Relaxed point defects in AlGaSe3 (C2/m)

Each is one defect in a periodic cell, named by the atoms that it adds and removes. Nearby atoms may have rearranged, and its site needn't be the most stable one. Unless it was free, the lattice is the bulk crystal's, which may come from another functional.

One Se vacancy (Al10Ga10Se29, charge +2), relaxed in r2SCAN+rVV10:
49
Lattice="-0.015 7.4206 6.3235 10.014 -5.5655 0.0659 0.015 11.1309 -6.3235" pbc="T T T"
Al 6.736 7.372 -6.211
Se 2.146 11.121 -5.071
Se 5.593 9.277 -4.885
Se 8.701 3.735 -4.53
Se 8.71 7.383 -4.519
Ga 7.66 9.3 -3.562
Ga 7.55 5.563 -3.466
Ga 2.451 3.682 -2.767
Ga 2.416 7.45 -2.78
Ga 2.415 11.136 -2.749
Se 1.289 5.557 -1.778
Se 1.311 9.275 -1.687
Se 1.291 12.966 -1.679
Se 4.464 0.02 -1.354
Se 4.472 11.133 -1.357
Se 4.465 3.734 -1.255
Se 4.452 7.401 -1.276
Se 7.996 1.737 -1.244
Se 7.997 9.398 -1.227
Se 7.893 -1.875 -1.115
Se 7.718 5.556 -1.08
Al 6.787 7.65 -0.159
Al 6.798 3.467 -0.128
Al 3.049 5.567 -0.069
Al 3.23 1.837 0.013
Al 3.232 9.298 -0.016
Al 3.252 12.995 -0.037
Al 6.728 0 0.087
Al 6.744 11.167 0.077
Se 2.134 11.132 1.245
Se 2.134 14.84 1.231
Se 2.131 3.711 1.277
Se 2.139 7.425 1.269
Se 5.566 1.939 1.425
Se 5.565 9.165 1.411
Se 5.524 12.947 1.457
Se 8.66 7.417 1.637
Se 8.719 0.042 1.722
Se 8.652 3.68 1.671
Ga 7.591 1.833 2.847
Ga 7.596 9.27 2.767
Ga 8.106 5.556 2.94
Ga 2.352 3.721 3.613
Ga 2.378 7.419 3.602
Se 1.293 9.292 4.64
Se 1.277 5.582 4.665
Se 4.441 3.732 4.954
Se 7.889 1.882 5.166
Al 3.244 5.573 6.305

One Se vacancy (Al10Ga10Se29), relaxed in r2SCAN+rVV10:
49
Lattice="-0.015 7.4206 6.3235 10.014 -5.5655 0.0659 0.015 11.1309 -6.3235" pbc="T T T"
Al 6.796 7.446 -6.2
Se 2.134 11.138 -5.092
Se 5.645 5.576 -4.871
Se 5.565 9.334 -4.941
Se 8.816 3.765 -4.482
Se 8.692 7.683 -4.521
Ga 7.706 5.703 -3.477
Ga 7.67 9.801 -3.53
Ga 2.418 3.706 -2.753
Ga 2.46 11.139 -2.756
Ga 2.455 7.43 -2.744
Se 1.336 5.574 -1.705
Se 1.352 9.282 -1.694
Se 1.323 12.965 -1.681
Se 4.456 3.701 -1.359
Se 4.495 11.143 -1.381
Se 4.493 7.422 -1.335
Se 7.839 -1.81 -1.156
Se 7.887 9.298 -1.183
Se 7.836 1.773 -1.144
Se 7.9 5.534 -1.14
Al 6.365 -0.017 -0.263
Al 3.247 1.857 -0.013
Al 3.289 5.554 -0.02
Al 3.315 9.288 -0.03
Al 3.313 12.991 -0.036
Al 6.766 3.65 0.132
Al 6.817 7.409 0.103
Al 6.903 11.141 0.148
Se 2.134 7.412 1.204
Se 2.2 11.12 1.238
Se 2.189 14.828 1.248
Se 2.136 3.733 1.254
Se 5.537 1.775 1.39
Se 5.616 5.535 1.455
Se 5.647 9.272 1.46
Se 8.669 3.429 1.813
Se 8.779 7.343 1.786
Ga 7.62 1.329 2.808
Ga 7.687 5.423 2.814
Ga 7.714 9.253 2.821
Ga 2.122 7.425 3.529
Ga 2.385 3.704 3.588
Se 1.217 5.525 4.653
Se 1.219 9.325 4.651
Se 4.288 7.441 4.809
Se 4.443 3.74 4.94
Se 7.875 1.862 5.144
Al 3.253 5.58 6.31

One Se vacancy (Al10Ga10Se29, charge -2), loosely relaxed in r2SCAN+rVV10:
49
Lattice="-0.015 7.4206 6.3235 10.014 -5.5655 0.0659 0.015 11.1309 -6.3235" pbc="T T T"
Al 6.882 7.405 -6.108
Se 2.132 11.113 -5.155
Se 5.427 9.234 -4.969
Se 5.572 5.544 -4.861
Se 8.767 3.774 -4.384
Se 8.676 7.608 -4.431
Ga 7.733 9.953 -3.6
Ga 7.61 5.712 -3.43
Ga 2.375 3.687 -2.786
Ga 2.408 7.403 -2.799
Ga 2.408 11.117 -2.812
Se 1.276 9.252 -1.753
Se 1.275 5.563 -1.747
Se 1.264 12.954 -1.747
Se 4.42 3.716 -1.457
Se 4.436 11.103 -1.463
Se 4.445 7.417 -1.405
Se 7.791 -1.78 -1.089
Se 7.759 1.784 -1.069
Se 7.802 5.53 -1.095
Se 7.853 9.3 -1.14
Al 6.291 -0.025 -0.103
Al 3.266 5.545 -0.084
Al 3.246 9.299 -0.119
Al 3.278 12.976 -0.127
Al 3.375 1.85 0
Al 6.818 7.453 0.162
Al 6.962 11.154 0.188
Al 6.748 3.626 0.312
Se 2.091 3.719 1.185
Se 2.138 7.416 1.158
Se 2.157 11.13 1.188
Se 2.128 14.795 1.191
Se 5.424 1.779 1.417
Se 5.524 5.556 1.475
Se 5.579 9.285 1.469
Se 8.671 3.686 1.824
Se 8.708 7.431 1.863
Ga 7.619 5.511 2.876
Ga 7.6 9.302 2.89
Ga 9.038 1.264 2.989
Ga 2.375 3.679 3.525
Ga 2.115 7.401 3.502
Se 1.203 9.293 4.615
Se 1.266 5.5 4.678
Se 4.309 7.421 4.746
Se 4.401 3.701 4.837
Se 7.644 1.865 5.087
Al 3.304 5.521 6.286

One Se vacancy (Al10Ga10Se29, charge -1, atomic moments summing to 0.6 μB), loosely relaxed in r2SCAN+rVV10:
49
Lattice="-0.015 7.4206 6.3235 10.014 -5.5655 0.0659 0.015 11.1309 -6.3235" pbc="T T T"
Al 6.793 7.432 -6.158
Se 2.117 11.133 -5.139
Se 5.433 9.278 -4.997
Se 5.574 5.559 -4.871
Se 8.764 3.787 -4.408
Se 8.63 7.638 -4.449
Ga 7.629 5.702 -3.425
Ga 7.543 9.731 -3.396
Ga 2.44 3.715 -2.789
Ga 2.481 7.423 -2.797
Ga 2.481 11.132 -2.804
Se 1.35 5.579 -1.742
Se 1.361 9.269 -1.749
Se 1.315 12.958 -1.741
Se 4.472 3.715 -1.4
Se 4.507 7.43 -1.363
Se 4.51 11.125 -1.407
Se 7.829 -1.793 -1.088
Se 7.837 1.779 -1.092
Se 7.888 5.546 -1.096
Se 7.988 9.259 -1.027
Al 6.321 -0.011 -0.201
Al 3.307 9.295 -0.065
Al 3.304 12.991 -0.083
Al 3.296 1.862 -0.024
Al 3.305 5.555 -0.045
Al 6.781 3.656 0.213
Al 6.832 7.426 0.179
Al 6.916 11.138 0.175
Se 2.101 3.729 1.193
Se 2.111 7.419 1.152
Se 2.17 11.126 1.201
Se 2.132 14.812 1.195
Se 5.506 1.774 1.398
Se 5.569 5.538 1.477
Se 5.589 9.275 1.488
Se 8.669 3.59 1.852
Se 8.747 7.397 1.854
Ga 7.834 1.26 2.73
Ga 7.667 5.484 2.879
Ga 7.66 9.285 2.877
Ga 2.388 3.693 3.524
Ga 2.158 7.423 3.478
Se 1.225 5.53 4.588
Se 1.258 9.314 4.612
Se 4.306 7.436 4.761
Se 4.426 3.715 4.861
Se 7.811 1.863 5.136
Al 3.26 5.551 6.266

One Se vacancy (Al10Ga10Se29, charge +1, atomic moments summing to 0.5 μB), relaxed in r2SCAN+rVV10:
49
Lattice="-0.015 7.4206 6.3235 10.014 -5.5655 0.0659 0.015 11.1309 -6.3235" pbc="T T T"
Al 6.81 7.445 -6.199
Se 2.175 11.119 -5.107
Se 5.563 5.57 -4.88
Se 5.585 9.278 -4.839
Se 8.702 3.726 -4.508
Se 8.739 7.388 -4.487
Ga 7.663 9.297 -3.526
Ga 7.556 5.561 -3.447
Ga 2.472 3.69 -2.786
Ga 2.457 7.438 -2.792
Ga 2.458 11.14 -2.782
Se 1.308 5.559 -1.792
Se 1.349 9.277 -1.723
Se 1.331 12.969 -1.707
Se 4.495 11.133 -1.383
Se 4.504 3.735 -1.293
Se 4.491 7.403 -1.283
Se 7.928 -1.879 -1.161
Se 8.02 1.741 -1.222
Se 8.019 9.4 -1.199
Se 7.718 5.558 -1.072
Al 3.099 5.57 -0.105
Al 6.843 7.657 -0.07
Al 3.293 1.833 -0.019
Al 6.863 3.458 -0.047
Al 3.262 9.302 -0.026
Al 3.284 12.98 -0.045
Al 6.802 -0.065 0.097
Al 6.767 11.183 0.093
Se 2.158 7.425 1.249
Se 2.135 11.134 1.222
Se 2.161 14.836 1.214
Se 2.194 3.712 1.255
Se 5.559 1.86 1.394
Se 5.543 9.254 1.399
Se 8.738 0.037 1.765
Se 8.502 3.801 1.794
Se 8.5 7.308 1.76
Ga 7.592 1.855 2.849
Ga 7.591 9.254 2.789
Ga 7.105 5.557 2.886
Ga 2.404 3.721 3.593
Ga 2.418 7.406 3.582
Se 1.302 5.569 4.642
Se 1.343 9.284 4.621
Se 4.475 3.715 4.937
Se 4.488 7.418 4.924
Se 7.892 1.881 5.175
Al 3.28 5.565 6.275

One Se vacancy (Al10Ga10Se29, charge +2), relaxed in HSE06:
49
Lattice="-0.015 7.4206 6.3235 10.014 -5.5655 0.0659 0.015 11.1309 -6.3235" pbc="T T T"
Al 6.835 7.372 -6.1
Se 1.968 11.247 -5.105
Se 5.501 9.356 -5.048
Se 8.79 3.719 -4.509
Se 8.402 7.6 -4.21
Ga 7.638 5.49 -3.398
Ga 6.551 8.676 -2.957
Ga 2.573 3.704 -2.883
Ga 2.607 7.425 -2.904
Ga 2.437 11.156 -2.792
Se 1.515 5.579 -1.823
Se 1.454 9.22 -1.797
Se 4.747 7.542 -1.686
Se 1.41 13.007 -1.683
Se 4.568 11.128 -1.517
Se 4.517 3.713 -1.336
Se 7.92 9.365 -1.162
Se 7.932 -1.821 -1.055
Se 7.925 1.85 -1.096
Se 7.962 5.53 -1.069
Al 6.549 0.013 -0.253
Al 3.429 9.318 -0.194
Al 3.427 12.909 -0.141
Al 3.22 1.881 -0.042
Al 3.246 5.36 0.04
Al 3.15 -1.631 0.096
Al 6.772 3.717 0.159
Al 6.917 7.449 0.205
Al 6.814 11.124 0.209
Se 2.316 7.411 1.009
Se 2.254 11.09 1.113
Se 2.323 14.826 1.06
Se 1.994 3.662 1.214
Se 5.495 1.745 1.31
Se 5.57 5.594 1.415
Se 5.609 9.246 1.482
Se 5.536 12.944 1.465
Se 8.798 7.396 1.855
Se 8.386 3.505 2.077
Ga 7.625 5.598 2.909
Ga 7.692 9.275 2.869
Ga 6.553 2.459 3.367
Ga 2.385 7.428 3.369
Ga 2.497 3.682 3.517
Se 1.427 5.567 4.548
Se 1.382 9.292 4.48
Se 4.713 3.57 4.602
Se 4.386 7.412 4.922
Se 7.895 1.821 5.209

One Se vacancy (Al10Ga10Se29, charge +1, atomic moments summing to 0.6 μB), relaxed in HSE06:
49
Lattice="-0.015 7.4206 6.3235 10.014 -5.5655 0.0659 0.015 11.1309 -6.3235" pbc="T T T"
Al 6.825 7.39 -6.073
Se 2.006 11.24 -5.154
Se 5.433 9.349 -5.113
Se 5.546 5.538 -4.85
Se 8.777 3.735 -4.469
Se 8.424 7.634 -4.226
Ga 7.65 5.547 -3.39
Ga 2.644 7.424 -2.946
Ga 6.54 8.743 -2.871
Ga 2.513 11.137 -2.846
Se 1.516 5.593 -1.875
Se 1.466 9.226 -1.862
Se 1.467 12.987 -1.749
Se 4.666 7.416 -1.492
Se 4.61 11.044 -1.502
Se 4.53 3.66 -1.398
Se 7.905 1.829 -1.077
Se 7.945 5.53 -1.054
Se 7.935 -1.832 -1.049
Se 8.008 9.333 -1.042
Al 6.491 -0.023 -0.28
Al 3.372 9.261 -0.172
Al 3.457 12.898 -0.164
Al 3.224 1.889 -0.096
Al 3.341 5.484 -0.077
Al 3.193 -1.645 0.023
Al 6.747 3.711 0.158
Al 6.912 7.461 0.227
Al 6.825 11.104 0.228
Se 2.183 7.412 1.017
Se 2.322 14.815 1.018
Se 2.086 3.73 1.141
Se 2.247 11.094 1.087
Se 5.486 1.732 1.294
Se 5.556 5.6 1.433
Se 5.592 9.253 1.516
Se 8.786 7.396 1.892
Se 8.37 3.499 2.076
Ga 7.607 5.591 2.923
Ga 7.669 9.283 2.891
Ga 6.55 2.438 3.362
Ga 2.316 7.448 3.351
Ga 2.548 11.123 3.419
Ga 2.516 3.69 3.451
Se 1.42 5.543 4.525
Se 1.338 9.319 4.477
Se 4.713 3.548 4.581
Se 4.364 7.423 4.812
Se 7.88 1.817 5.221

One Se vacancy (Al10Ga10Se29), relaxed in HSE06:
49
Lattice="-0.015 7.4206 6.3235 10.014 -5.5655 0.0659 0.015 11.1309 -6.3235" pbc="T T T"
Al 6.793 7.442 -6.202
Se 2.163 11.134 -5.074
Se 5.573 9.329 -4.963
Se 5.65 5.564 -4.893
Se 8.797 3.767 -4.489
Se 8.666 7.695 -4.526
Ga 7.693 5.708 -3.493
Ga 7.652 9.801 -3.528
Ga 2.43 3.707 -2.745
Ga 2.464 7.419 -2.734
Ga 2.465 11.145 -2.735
Se 1.352 5.567 -1.682
Se 1.363 9.273 -1.692
Se 1.338 12.986 -1.671
Se 4.496 11.155 -1.363
Se 4.449 3.703 -1.337
Se 4.483 7.418 -1.306
Se 7.814 -1.823 -1.175
Se 7.814 1.775 -1.16
Se 7.876 5.55 -1.158
Se 7.867 9.293 -1.189
Al 6.365 -0.023 -0.272
Al 3.257 1.855 -0.003
Al 3.289 5.548 -0.006
Al 3.314 9.297 -0.036
Al 3.314 12.995 -0.034
Al 6.77 3.654 0.121
Al 6.814 7.411 0.105
Al 6.906 11.141 0.139
Se 2.15 7.423 1.194
Se 2.22 11.124 1.245
Se 2.152 3.716 1.261
Se 2.206 14.828 1.258
Se 5.557 1.775 1.367
Se 5.624 5.527 1.435
Se 5.646 9.274 1.435
Se 8.642 3.412 1.814
Se 8.766 7.346 1.774
Ga 7.607 1.322 2.814
Ga 7.68 5.422 2.798
Ga 7.7 9.254 2.806
Ga 2.135 7.418 3.519
Ga 2.397 3.718 3.595
Se 1.24 5.536 4.677
Se 1.25 9.313 4.661
Se 4.279 7.441 4.824
Se 4.437 3.746 4.96
Se 7.862 1.867 5.139
Al 3.261 5.577 6.322

One Se vacancy (Al10Ga10Se29, charge -1, atomic moments summing to 0.6 μB), loosely relaxed in HSE06:
49
Lattice="-0.015 7.4206 6.3235 10.014 -5.5655 0.0659 0.015 11.1309 -6.3235" pbc="T T T"
Al 6.777 7.426 -6.172
Se 2.171 11.134 -5.135
Se 5.454 9.275 -4.998
Se 8.595 7.645 -4.474
Se 8.745 3.796 -4.431
Ga 7.62 5.705 -3.437
Ga 7.555 9.732 -3.406
Ga 2.451 3.703 -2.781
Ga 2.486 7.426 -2.785
Ga 2.487 11.131 -2.799
Se 1.375 5.572 -1.729
Se 1.371 9.277 -1.737
Se 1.345 12.952 -1.718
Se 4.466 3.722 -1.388
Se 4.492 11.125 -1.394
Se 4.494 7.43 -1.347
Se 7.798 -1.801 -1.108
Se 7.797 1.783 -1.11
Se 7.847 5.546 -1.106
Se 7.966 9.266 -1.042
Al 6.33 -0.016 -0.196
Al 3.306 9.293 -0.065
Al 3.32 12.994 -0.074
Al 3.315 1.86 -0.03
Al 3.312 5.553 -0.04
Al 6.768 3.653 0.211
Al 6.819 7.431 0.17
Al 6.904 11.138 0.165
Se 2.141 3.716 1.202
Se 2.132 7.416 1.161
Se 2.197 11.127 1.206
Se 2.169 14.817 1.207
Se 5.506 1.764 1.391
Se 5.581 12.972 1.441
Se 5.578 5.541 1.46
Se 5.591 9.274 1.461
Se 8.657 3.568 1.832
Se 8.711 7.402 1.852
Ga 7.827 1.268 2.742
Ga 7.656 5.471 2.863
Ga 7.635 9.303 2.862
Ga 2.388 3.698 3.539
Ga 2.159 7.43 3.492
Se 1.244 5.537 4.62
Se 1.264 9.32 4.634
Se 4.31 7.437 4.769
Se 4.413 3.72 4.871
Se 7.793 1.861 5.14
Al 3.282 5.551 6.274

One Se vacancy (Al10Ga10Se29, charge -2), relaxed in HSE06:
49
Lattice="-0.015 7.4206 6.3235 10.014 -5.5655 0.0659 0.015 11.1309 -6.3235" pbc="T T T"
Al 6.852 7.402 -6.115
Se 2.175 11.114 -5.142
Se 5.43 9.228 -4.991
Se 8.741 3.771 -4.405
Se 8.645 7.611 -4.449
Ga 7.74 9.946 -3.581
Ga 7.608 5.709 -3.455
Ga 2.387 3.682 -2.774
Ga 2.426 7.402 -2.782
Ga 2.424 11.118 -2.799
Se 1.3 5.556 -1.725
Se 1.295 9.256 -1.744
Se 1.279 12.949 -1.725
Se 4.416 3.723 -1.437
Se 4.433 7.421 -1.37
Se 4.426 11.105 -1.414
Se 7.773 -1.791 -1.101
Se 7.742 1.787 -1.096
Se 7.779 5.538 -1.125
Se 7.861 9.292 -1.14
Al 6.291 -0.03 -0.12
Al 3.268 5.539 -0.064
Al 3.245 9.297 -0.096
Al 3.281 12.972 -0.104
Al 3.399 1.843 0.003
Al 6.819 7.456 0.141
Al 6.949 11.153 0.16
Al 6.732 3.633 0.276
Se 2.123 3.699 1.2
Se 2.128 7.413 1.168
Se 2.159 11.124 1.207
Se 2.154 14.793 1.205
Se 5.458 1.768 1.402
Se 5.529 5.562 1.447
Se 5.577 9.283 1.433
Se 5.558 12.95 1.449
Se 8.653 3.721 1.778
Se 8.677 7.429 1.858
Ga 7.594 5.514 2.872
Ga 7.582 9.308 2.874
Ga 9.052 1.327 2.986
Ga 2.38 3.674 3.543
Ga 2.109 7.402 3.51
Se 1.225 9.292 4.646
Se 1.276 5.501 4.697
Se 4.304 7.423 4.75
Se 4.398 3.685 4.851
Se 7.619 1.873 5.079
Al 3.324 5.519 6.286
